Relaxed structures from a DFT study of an O vacancy holding one H in amorphous Ga-Zn oxide (Ga:Zn = 2:1)

They can include metastable forms and reference structures, such as a clean host or a free molecule. Learned potentials proposed many of the starting structures, and made any amorphous part.

A periodic cell (Ga48HO95Zn24, charge +1), relaxed in HSE06:
168
Lattice="12.7984 0 0 0 12.7984 0 0 0 12.7984" pbc="T T T"
Zn 3.597 10.385 0.042
Ga 12.46 4.94 0.111
O 7.656 9.312 0.127
O 10.353 1.506 0.364
O 6.573 4.164 0.405
Ga 3.371 1.261 0.75
Ga 9.822 12.541 0.651
Zn 12.524 8.2 0.827
H 12.566 10.228 0.818
O 5.193 11.017 0.831
O 5.284 1.401 0.886
O 8.891 6.599 0.896
O 9.679 4.082 1.004
Ga 4.522 7.389 1.09
O 7.942 12.55 1.145
O 12.372 2.997 1.217
Zn 2.921 4.447 1.151
Zn 7.138 5.857 1.25
Zn 8.992 8.533 1.413
Ga 6.469 9.879 1.432
O 2.41 2.598 1.588
O 12.058 6.013 1.585
O 2.825 12.558 1.608
O 10.83 8.823 1.734
Ga 10.595 2.721 1.777
Ga 5.953 2.939 1.751
O 3.827 6.003 2.02
O 7.68 2.484 2.08
Zn 10.218 5.698 2.116
O 10.786 12.095 2.144
O 5.596 8.421 2.221
O 1.036 7.915 2.341
Ga 11.79 10.526 2.252
Zn 4.166 11.523 2.451
Ga 0.906 2.722 2.668
O 7.524 10.467 2.826
O 4.775 3.666 2.937
Ga 7.276 12.283 2.89
Zn 1.533 12.579 3.019
O 6.66 5.808 3.061
Ga 0.427 6.316 3.148
O 3.459 9.814 3.127
O 0.705 10.872 3.066
O 0.259 1.152 3.338
O 0.68 4.417 3.302
Ga 1.662 9.342 3.29
O 10.274 2.209 3.447
O 5.505 12.409 3.48
Ga 4.887 5.623 3.557
O 8.632 8.076 3.582
Zn 11.217 0.48 3.716
Ga 8.441 2.295 3.747
Zn 10.6 8.289 3.68
O 9.555 5.376 3.907
Ga 4.807 8.871 3.951
O 8.216 0.451 4.061
O 11.2 10.041 4.06
Ga 8.005 6.37 4.165
O 11.804 6.936 4.234
Ga 4.085 3.171 4.627
O 4.52 7.223 4.62
Zn 7.724 9.482 4.593
O 2.279 2.933 4.672
O 1.56 6.222 4.733
O 2.761 12.536 4.841
Ga 4.623 0.044 5.03
O 7.766 3.313 5.042
O 1.65 9.204 5.129
O 5.864 9.798 5.108
O 5.144 1.814 5.232
Ga 1.13 4.432 5.231
Ga 10.891 5.661 5.183
O 4.506 4.841 5.262
O 10.679 12.39 5.51
O 12.069 4.419 5.722
Ga 11.439 10.635 5.729
Zn 8.688 12.468 5.737
Zn 1.877 1.301 5.768
O 7.307 6.677 5.77
Zn 1.972 10.996 5.832
Ga 1.527 7.603 5.939
Ga 6.788 2.384 6.196
Ga 4.367 6.39 6.311
O 0.172 1.694 6.433
O 7.972 10.687 6.408
O 0.109 11.507 6.543
O 10.128 6.628 6.601
O 5.018 12.238 6.693
Ga 6 10.684 6.815
Ga 11.742 0.45 6.865
O 7.711 0.911 6.885
O 10.723 9.559 6.997
Zn 11.717 3.211 7.141
O 1.632 4.427 7.092
O 2.867 7.073 7.111
O 10.46 1.777 7.211
Ga 8.355 6.466 7.189
O 0.222 7.383 7.235
O 2.957 1.719 7.385
Ga 11.297 7.891 7.418
O 5.859 2.963 7.621
O 4.981 9.306 7.742
O 2.223 10.563 7.717
Zn 4.756 1.31 7.809
O 5.437 6.353 7.825
Ga 9.032 1.21 8.142
Zn 1.466 6.079 8.122
Ga 2.054 3.037 8.191
O 7.876 7.979 8.274
Ga 8.476 10.858 8.259
O 8.073 5.134 8.397
Ga 0.663 11.338 8.406
Zn 6.11 4.639 8.502
Ga 6.003 7.951 8.524
O 6.681 11.135 8.617
Ga 3.559 9.962 8.746
O 9.43 12.317 8.742
O 12.007 12.68 8.691
O 10.908 4.337 8.829
O 0.337 2.694 9.017
O 10.884 7.615 9.207
O 8.579 2.442 9.369
O 1.703 12.725 9.374
Ga 9.198 4.157 9.457
Ga 9.207 8.191 9.603
Ga 0.255 1.005 9.729
O 5.386 1.083 9.697
O 2.787 3.545 9.809
O 9.057 9.989 9.826
O 12.697 10.385 9.802
Ga 12.356 4.174 9.879
O 0.796 5.587 9.915
Ga 5.796 12.082 9.898
O 2.651 8.845 9.962
O 4.123 11.298 9.97
Zn 10.858 11.556 10.109
Zn 6.865 2.317 10.184
O 5.82 3.986 10.344
O 5.585 8.235 10.302
Zn 12.253 7.15 10.525
Zn 4.131 2.483 10.732
Ga 2.738 12.311 10.799
O 3.793 6.049 10.909
Ga 3.86 7.844 10.927
Ga 1.123 9.637 10.951
Ga 2.384 4.859 11.069
O 8.608 7.308 11.053
O 8.839 4.458 11.298
O 12.683 0.678 11.452
O 6.739 11.978 11.454
O 12.081 3.59 11.573
Zn 8.284 10.758 11.555
O 3.286 0.975 11.723
Zn 6.906 7.924 11.692
Ga 5.279 4.948 11.81
O 11.315 6.061 11.831
O 0.375 8.242 11.796
O 2.092 10.937 11.853
O 9.968 11.609 11.9
O 7.577 1.867 11.97
Ga 9.521 6.026 12.009
O 3.876 3.851 12.304
Ga 12.015 1.974 12.423
O 1.477 5.062 12.666
O 5.827 6.597 12.714
O 3.706 8.459 12.669
Ga 6.697 0.482 12.777
Ga 8.277 3.33 12.79

A periodic cell (Ga48HO95Zn24, charge +1), relaxed in r2SCAN:
168
Lattice="12.7984 0 0 0 12.7984 0 0 0 12.7984" pbc="T T T"
Ga 12.541 4.731 0.148
O 7.71 9.28 0.128
O 10.613 1.339 0.365
O 6.603 4.22 0.448
Ga 3.671 2.088 0.45
O 5.335 11.131 0.66
Ga 9.835 12.509 0.809
O 9.73 4.021 0.906
O 9.032 6.583 0.911
Zn 12.546 7.954 0.864
O 5.38 1.522 0.984
Ga 4.559 7.548 1.052
H 2.141 11.68 1.082
Zn 2.908 4.736 1.235
Zn 7.192 5.954 1.219
O 7.954 12.648 1.185
O 12.39 3.258 1.301
Zn 9.106 8.541 1.359
Ga 6.529 9.945 1.402
O 12.09 6.061 1.55
O 2.58 12.378 1.601
Ga 10.701 2.65 1.654
O 2.565 2.846 1.691
O 11.004 8.992 1.722
Ga 6.082 3.041 1.877
O 7.798 2.565 2.116
Zn 10.275 5.545 2.108
O 3.876 6.177 2.057
O 5.659 8.503 2.217
Zn 4.186 11.541 2.171
O 1.107 7.863 2.315
O 10.731 12.124 2.385
Ga 0.948 2.804 2.546
Ga 11.54 10.532 2.693
O 0.341 1.128 2.759
O 7.562 10.534 2.821
O 0.57 10.736 2.901
Ga 7.239 12.342 2.902
O 4.851 3.75 3.017
O 6.718 5.812 3.047
O 3.484 9.861 2.97
Ga 0.492 6.302 3.168
Ga 1.732 9.322 3.204
Zn 1.479 12.499 3.202
O 10.345 2.241 3.387
O 0.779 4.446 3.377
O 8.66 8.085 3.397
O 5.416 12.423 3.36
Ga 4.936 5.696 3.579
Zn 10.584 8.115 3.638
Zn 11.537 0.726 3.782
Ga 8.536 2.331 3.782
O 9.623 5.383 3.933
Ga 4.784 8.952 3.923
O 8.102 0.528 4.122
Ga 8.065 6.409 4.113
O 11.878 6.923 4.266
O 10.899 9.867 4.305
O 4.572 7.291 4.625
Zn 7.74 9.465 4.554
Ga 4.114 3.202 4.673
O 2.309 2.912 4.811
O 1.598 6.27 4.792
O 2.702 12.466 4.848
Ga 4.594 12.788 4.949
O 1.963 9.162 5.031
O 7.808 3.325 5.091
O 5.857 9.875 5.062
Ga 10.963 5.645 5.223
O 5.112 1.777 5.271
Ga 1.225 4.465 5.277
O 4.491 4.904 5.285
O 12.737 1.085 5.381
O 7.471 6.962 5.701
O 10.515 12.221 5.704
Zn 8.563 12.421 5.729
Zn 1.792 1.262 5.811
O 12.132 4.388 5.822
Zn 2.013 10.895 5.887
Ga 1.508 7.681 5.958
Ga 11.165 10.499 5.969
Ga 6.827 2.375 6.242
Ga 4.3 6.47 6.307
O 7.997 10.611 6.325
O 0.101 10.574 6.522
O 5.022 12.227 6.634
Ga 11.595 0.563 6.662
O 10.198 6.595 6.657
Ga 6.054 10.682 6.812
O 7.753 0.909 6.939
O 1.831 4.567 7.095
Ga 8.374 6.504 7.175
O 2.85 7.204 7.171
O 10.516 1.875 7.32
O 0.201 7.485 7.268
O 10.362 9.523 7.322
Zn 11.492 3.508 7.366
O 2.777 1.641 7.47
Zn 4.706 1.25 7.626
O 5.779 2.947 7.609
Ga 11.254 7.887 7.557
O 5.478 6.39 7.734
O 4.997 9.339 7.761
O 2.356 10.838 7.836
O 12.666 12.755 8.008
Ga 9.067 1.149 8.224
Ga 2.073 3.158 8.197
O 8.062 5.054 8.227
Zn 1.479 6.177 8.181
Ga 8.711 10.701 8.178
O 7.921 7.944 8.348
Ga 0.558 11.05 8.258
Zn 6.072 4.667 8.441
Ga 6.028 7.967 8.511
O 6.864 11.163 8.529
O 0.229 2.844 8.695
O 9.664 12.244 8.661
Ga 3.6 10.001 8.855
O 10.804 4.384 9.005
O 8.414 2.397 9.344
O 10.942 7.571 9.343
Ga 0.143 1.097 9.39
Ga 9.031 4.115 9.471
O 5.25 0.942 9.572
Ga 9.256 8.19 9.699
Ga 5.883 11.985 9.849
O 2.776 3.347 9.89
O 0.824 5.536 9.918
O 9.043 9.977 9.908
O 12.714 10.553 9.884
O 1.698 0.439 10.041
Ga 12.302 4.145 10.008
O 2.59 8.854 10.01
Zn 6.612 2.323 10.144
Zn 3.403 1.436 10.17
O 4.38 10.989 10.211
O 6.036 4.181 10.313
O 5.593 8.122 10.289
Zn 10.765 11.825 10.345
O 11.539 0.827 10.517
Zn 12.358 7.076 10.621
O 3.777 5.977 10.945
Ga 3.847 7.793 10.922
Ga 1.129 9.742 11.042
Ga 2.415 4.718 11.101
O 8.686 7.262 11.132
O 8.806 4.446 11.291
O 6.877 12.057 11.386
O 12.513 3.264 11.57
Zn 8.301 10.734 11.591
O 11.419 5.731 11.724
Zn 6.937 7.884 11.67
Ga 5.315 4.909 11.8
Ga 1.546 0.094 11.915
O 7.498 1.905 11.918
O 0.272 8.35 11.858
O 3.281 0.841 12.033
Ga 9.617 5.929 12.021
Zn 3.962 10.648 12.117
O 1.978 11.028 12.076
O 10.002 11.456 12.137
Ga 12.251 1.439 12.174
O 3.909 3.835 12.451
O 3.816 8.622 12.577
O 1.525 5.155 12.675
O 5.833 6.621 12.727
Ga 6.692 0.496 12.771
Ga 8.242 3.335 12.754

A periodic cell (Ga48HO95Zn24, charge +1), relaxed in HSE06:
168
Lattice="12.7984 0 0 0 12.7984 0 0 0 12.7984" pbc="T T T"
Ga 12.553 4.74 0.144
O 7.706 9.265 0.15
O 10.634 1.331 0.387
O 6.621 4.217 0.438
Ga 3.682 2.096 0.454
O 5.329 11.079 0.681
O 9.738 4.015 0.899
O 9.038 6.58 0.896
Zn 12.567 7.959 0.871
Ga 9.821 12.529 0.852
O 5.396 1.535 0.971
Ga 4.574 7.534 1.052
H 2.166 11.654 1.055
Zn 2.926 4.737 1.211
Zn 7.201 5.945 1.216
O 7.944 12.653 1.21
O 12.399 3.247 1.285
Zn 9.124 8.531 1.363
Ga 6.529 9.92 1.427
O 12.1 6.054 1.546
O 2.588 12.352 1.583
Ga 10.705 2.657 1.654
O 2.581 2.85 1.696
O 11.015 9.003 1.722
Ga 6.098 3.047 1.867
O 7.804 2.565 2.113
Zn 10.282 5.545 2.093
O 3.888 6.172 2.053
O 5.655 8.484 2.231
Zn 4.186 11.519 2.176
O 1.113 7.853 2.329
O 10.749 12.125 2.393
Ga 0.961 2.817 2.533
Ga 11.555 10.534 2.696
O 0.37 1.148 2.792
O 7.548 10.525 2.843
O 0.583 10.723 2.887
Ga 7.221 12.329 2.914
O 4.866 3.754 3.002
O 6.727 5.817 3.045
O 3.485 9.846 2.99
Ga 0.486 6.296 3.168
Ga 1.734 9.312 3.209
Zn 1.484 12.485 3.168
O 10.343 2.242 3.38
O 0.764 4.444 3.371
O 8.675 8.083 3.395
O 5.408 12.42 3.36
Ga 4.947 5.695 3.57
Zn 10.598 8.138 3.655
Zn 11.561 0.764 3.794
Ga 8.535 2.316 3.772
O 9.629 5.383 3.92
Ga 4.783 8.939 3.931
O 8.111 0.513 4.112
Ga 8.079 6.407 4.101
O 11.868 6.907 4.254
O 10.936 9.881 4.311
Ga 4.097 3.211 4.64
O 4.581 7.279 4.625
Zn 7.721 9.43 4.575
O 2.3 2.919 4.8
O 1.587 6.256 4.788
O 2.698 12.469 4.83
Ga 4.576 0.003 4.935
O 1.954 9.149 5.031
O 7.8 3.319 5.065
O 5.851 9.86 5.074
O 5.095 1.788 5.23
Ga 10.963 5.631 5.213
Ga 1.208 4.46 5.272
O 4.489 4.899 5.264
O 12.722 1.037 5.414
O 7.511 6.985 5.686
Zn 8.552 12.413 5.728
Zn 1.789 1.262 5.783
O 12.122 4.367 5.809
O 10.485 12.178 5.793
Zn 2.026 10.888 5.881
Ga 1.52 7.665 5.952
Ga 11.182 10.474 5.994
Ga 6.784 2.387 6.192
Ga 4.308 6.454 6.297
O 7.966 10.621 6.38
O 0.122 10.609 6.516
O 5.013 12.244 6.609
Ga 11.589 0.521 6.697
O 10.215 6.56 6.661
Ga 6.021 10.694 6.815
O 7.724 0.938 6.892
O 1.808 4.549 7.089
Ga 8.393 6.505 7.165
O 2.86 7.179 7.155
O 10.514 1.865 7.303
O 0.212 7.462 7.253
O 10.386 9.47 7.304
Zn 11.495 3.496 7.366
O 2.762 1.64 7.459
Zn 4.691 1.254 7.63
O 5.755 2.953 7.569
Ga 11.271 7.861 7.554
O 5.49 6.383 7.715
O 5.018 9.336 7.776
O 2.396 10.84 7.82
O 12.603 12.706 8.077
Ga 9.018 1.218 8.162
Ga 2.061 3.148 8.192
O 8.073 5.053 8.207
Zn 1.477 6.164 8.166
Ga 8.605 10.774 8.224
O 7.927 7.921 8.343
Ga 0.595 11.023 8.26
Zn 6.087 4.654 8.427
Ga 6.042 7.95 8.5
O 6.787 11.235 8.536
O 0.227 2.826 8.7
O 9.54 12.319 8.709
Ga 3.612 9.994 8.858
O 10.814 4.37 9.009
O 8.403 2.429 9.331
O 10.939 7.572 9.34
Ga 0.138 1.084 9.406
Ga 9.038 4.136 9.465
O 5.226 0.974 9.586
Ga 9.264 8.222 9.669
O 0.046 10.405 9.838
O 2.763 3.362 9.88
O 0.829 5.529 9.913
O 8.935 9.987 9.897
Ga 5.835 12.022 9.883
Ga 12.312 4.136 10.005
O 2.654 8.821 10.009
O 1.691 0.443 10.056
Zn 3.381 1.467 10.195
Zn 6.615 2.333 10.156
O 4.369 10.984 10.225
O 6.046 4.188 10.309
O 5.626 8.094 10.28
Zn 10.484 12.126 10.42
O 11.537 0.918 10.551
Zn 12.352 7.099 10.627
O 3.789 5.96 10.947
Ga 3.893 7.77 10.919
Ga 1.195 9.696 11.045
Ga 2.396 4.741 11.076
O 8.725 7.303 11.125
O 8.816 4.479 11.28
O 6.842 12.082 11.41
O 12.539 3.284 11.575
Zn 8.237 10.714 11.62
O 11.428 5.742 11.727
Zn 6.963 7.861 11.666
Ga 5.315 4.902 11.792
Ga 1.556 0.072 11.922
O 7.54 1.914 11.915
O 0.326 8.319 11.875
O 3.27 0.857 12.044
Ga 9.633 5.958 12.002
Zn 3.972 10.615 12.127
O 1.992 11.011 12.096
O 9.911 11.512 12.149
Ga 12.287 1.472 12.214
O 3.93 3.826 12.455
O 3.835 8.591 12.571
Ga 8.259 3.361 12.733
O 1.538 5.15 12.667
O 5.843 6.609 12.723
Ga 6.721 0.531 12.783
